Relaxed surfaces of Ba3GeO (Pnma)

Miller indices refer to the conventional cell with roughly a = 7.6 Å, b = 10.7 Å, c = 7.5 Å. A slab's termination, or an adsorbate's site, needn't be the most stable one. Unless it was free, the lattice is the bulk crystal's, which may come from another functional.

A (150) slab (72 Ba, 24 Ge and 24 O atoms), relaxed in PBEsol with the first 43 atoms held:
120
Lattice="7.4424 0 0 0 39.1639 0 0 0 27.8041" pbc="T T F"
Ba 5.845 26.135 11.729
Ge 3.635 15.747 11.988
Ba 3.164 35.448 12.021
Ba 6.885 16.103 12.088
Ge 7.356 35.804 12.121
Ba 2.124 25.416 12.38
Ba 5.318 6.33 12.52
O 0 8.008 12.565
Ba 2.124 9.685 12.611
O 3.721 27.59 12.565
Ba 5.318 29.764 12.751
Ge 0.087 19.376 13.01
Ba 0.557 39.076 13.043
Ge 3.808 0.269 13.143
Ba 4.278 19.732 13.11
Ba 1.597 29.044 13.402
Ba 5.845 9.959 13.542
O 3.721 11.636 13.587
Ba 1.597 13.314 13.633
O 0 31.218 13.587
Ba 5.845 33.392 13.773
Ge 3.635 23.004 14.031
Ba 3.164 3.541 14.065
Ba 6.885 23.361 14.132
Ge 7.356 3.897 14.165
Ba 2.124 32.673 14.424
Ba 5.318 13.588 14.564
O 0 15.265 14.609
O 3.721 34.847 14.609
Ba 2.124 16.942 14.655
Ba 5.318 37.021 14.795
Ba 0.557 7.169 15.087
Ge 0.087 26.633 15.053
Ge 3.808 7.526 15.187
Ba 4.278 26.989 15.154
Ba 1.597 36.301 15.446
Ba 5.845 17.216 15.586
O 3.721 18.894 15.631
O 0 38.476 15.631
Ba 1.597 20.571 15.677
Ba 5.845 1.486 15.816
Ba 3.164 10.798 16.109
Ge 3.635 30.261 16.075
Ba 7.116 2.019 8.022
Ba 3.455 21.588 8.047
Ba 2.574 11.06 8.326
Ba 6.12 30.905 8.398
Ge 3.875 1.532 8.588
Ge 0.157 21.146 8.609
Ba 2.239 34.08 8.578
Ba 5.818 14.543 8.712
O 3.772 13.077 8.794
O 0.086 32.815 8.848
Ba 0.274 24.587 8.91
Ba 3.928 5.139 8.967
Ba 1.933 38.071 9.303
Ba 1.967 14.773 9.433
Ge 7.23 4.951 9.523
Ba 5.764 18.618 9.484
Ba 5.874 34.652 9.483
O 7.301 16.487 9.612
Ge 3.614 24.552 9.556
O 3.53 36.084 9.579
Ba 6.967 8.526 9.925
Ba 3.209 27.971 9.89
Ge 3.741 8.563 10.183
Ba 1.873 18.46 10.206
O 0.04 0.717 10.288
O 3.767 20.289 10.334
Ge 7.43 28.541 10.285
Ba 5.442 38.296 10.317
Ge 0.334 12.226 10.777
Ba 1.944 2.469 10.862
Ba 5.531 22.281 10.927
Ge 4.075 32.234 10.92
Ba 4.458 12.279 11.134
Ba 0.778 31.757 11.089
Ba 5.687 2.714 11.43
Ba 1.742 21.951 11.354
O 0.001 24.026 11.529
O 3.664 4.418 11.599
Ba 1.658 6.136 11.749
Ba 6.88 30.625 16.156
Ba 2.045 0.864 16.314
Ge 7.377 10.986 16.294
Ba 5.357 20.851 16.338
O 3.681 2.939 16.907
O 7.331 22.538 16.857
Ba 1.939 24.157 16.853
Ba 5.523 4.882 17.012
Ba 0.745 14.618 17.064
Ba 4.505 34.338 17.102
Ge 0.354 33.854 17.299
Ge 4.07 14.63 17.438
Ba 1.637 4.547 17.608
O 0.058 6.778 17.56
O 3.777 26.347 17.57
Ba 1.679 27.829 17.733
Ba 5.61 8.522 17.809
Ba 5.433 24.342 17.799
Ge 3.693 37.64 17.903
Ge 0.086 18.236 18.005
Ba 3.333 18.333 18.246
Ba 7.027 37.991 18.274
Ge 7.289 2.115 18.608
Ba 1.826 8.42 18.58
O 3.527 10.352 18.579
Ge 3.458 21.777 18.602
O 7.208 29.915 18.562
Ba 5.371 28.184 18.668
Ba 2.148 31.459 18.727
Ba 5.702 12.105 18.804
Ba 4.011 1.721 19.195
Ba 0.235 21.3 19.187
O 3.834 33.283 19.347
O 0.068 13.794 19.403
Ba 2.111 12.359 19.532
Ba 5.949 32.002 19.657
Ba 2.437 35.194 19.81
Ba 6.309 15.807 19.889
